Relaxed surfaces of La2MoO6 (I41/acd)

Miller indices refer to the conventional cell with roughly a = 5.8 Å, c = 32.1 Å. A slab's termination, or an adsorbate's site, needn't be the most stable one. Unless it was free, the lattice is the bulk crystal's, which may come from another functional.

A (102) slab (32 La, 16 Mo and 96 O atoms), relaxed in r2SCAN:
144
Lattice="5.7998 0 0 0 34.1496 0 0 0 26.4288" pbc="T T F"
O 3.159 4.19 7.923
O 5.34 12.71 7.925
O 5.541 21.265 7.923
O 3.359 29.784 7.925
O 5.548 5.737 8.433
O 2.952 14.254 8.419
O 3.152 22.812 8.433
O 5.748 31.329 8.419
La 1.424 2.164 8.524
La 1.277 10.7 8.519
La 1.476 19.239 8.524
La 1.623 27.775 8.519
O 2.79 0.624 9.144
Mo 4.312 4.721 9.138
Mo 4.187 13.248 9.136
O 0.11 17.699 9.144
Mo 4.388 21.796 9.138
Mo 4.513 30.323 9.136
O 0.11 0.561 9.204
O 2.591 9.064 9.188
O 5.709 9.191 9.151
O 2.79 17.636 9.204
O 0.309 26.139 9.188
O 2.991 26.265 9.151
O 5.183 3.217 9.656
O 3.308 11.748 9.663
O 3.517 20.292 9.656
O 5.391 28.823 9.663
La 1.257 7.383 10.028
La 1.474 15.926 10.035
La 1.643 24.458 10.028
La 1.426 33.001 10.035
O 3.429 5.709 10.344
O 5.061 14.251 10.336
O 5.271 22.784 10.344
O 3.639 31.326 10.336
O 2.349 3.155 10.609
O 0.352 11.702 10.605
O 0.551 20.23 10.609
O 2.548 28.777 10.605
La 4.323 1.102 10.846
La 4.161 9.633 10.843
La 4.377 18.177 10.846
La 4.539 26.708 10.843
O 0.334 5.121 11.345
O 2.364 13.678 11.335
O 2.566 22.196 11.345
O 0.536 30.752 11.335
O 5.645 8.004 11.785
O 2.93 16.544 11.827
O 0.067 16.552 11.84
O 3.055 25.079 11.785
O 2.832 33.627 11.84
O 5.77 33.618 11.827
Mo 1.324 3.781 11.934
O 2.71 8.007 11.878
Mo 1.387 12.324 11.921
Mo 1.576 20.856 11.934
O 0.19 25.082 11.878
Mo 1.513 29.398 11.921
O 0.395 2.345 12.43
O 2.32 10.889 12.413
O 2.505 19.419 12.43
O 0.58 27.964 12.413
La 4.185 6.403 12.799
La 4.343 14.941 12.795
La 4.515 23.478 12.799
La 4.357 32.015 12.795
O 3.313 2.048 13.221
O 2.298 4.534 13.21
O 5.197 10.571 13.219
O 0.413 13.056 13.208
O 5.386 19.123 13.221
O 0.602 21.608 13.21
O 3.502 27.646 13.219
O 2.487 30.131 13.208
La 1.443 0.164 13.634
La 1.285 8.702 13.63
La 1.457 17.239 13.634
La 1.615 25.776 13.63
O 5.22 4.216 14.016
O 3.295 12.76 13.999
O 3.48 21.291 14.016
O 5.405 29.835 13.999
Mo 4.287 2.781 14.508
Mo 4.223 11.324 14.495
Mo 4.412 19.856 14.508
Mo 4.476 28.399 14.495
O 2.745 7.101 14.644
O 5.61 7.097 14.551
O 2.87 15.636 14.602
O 5.732 15.627 14.589
O 0.155 24.176 14.644
O 3.09 24.172 14.551
O 0.03 32.711 14.602
O 2.967 32.702 14.589
O 5.264 1.427 15.094
O 3.234 9.984 15.084
O 3.436 18.502 15.094
O 5.466 27.059 15.084
La 1.261 5.472 15.585
La 1.423 14.002 15.582
La 1.639 22.546 15.585
La 1.477 31.077 15.582
O 3.252 3.403 15.823
O 5.248 11.95 15.82
O 5.448 20.477 15.823
O 3.451 29.025 15.82
O 2.161 0.854 16.093
O 0.529 9.396 16.085
O 0.739 17.929 16.093
O 2.371 26.471 16.085
La 4.157 7.722 16.4
La 4.325 16.253 16.393
La 4.543 24.797 16.4
La 4.374 33.328 16.393
O 0.408 3.356 16.766
O 2.283 11.887 16.773
O 2.492 20.431 16.766
O 0.617 28.962 16.773
O 5.49 6.04 17.24
O 3.01 14.544 17.225
O 3.209 23.115 17.24
O 5.69 31.619 17.225
Mo 1.287 1.856 17.293
O 2.809 5.914 17.278
Mo 1.412 10.383 17.291
O 5.69 14.48 17.284
Mo 1.613 18.931 17.293
O 0.091 22.989 17.278
Mo 1.488 27.458 17.291
O 3.01 31.555 17.284
La 4.177 4.405 17.91
La 4.324 12.94 17.905
La 4.523 21.48 17.91
La 4.376 30.015 17.905
O 0.052 0.851 18.01
O 2.648 9.367 17.995
O 2.848 17.926 18.01
O 0.252 26.442 17.995
O 2.441 2.395 18.504
O 0.259 10.915 18.506
O 0.459 19.47 18.504
O 2.641 27.989 18.506
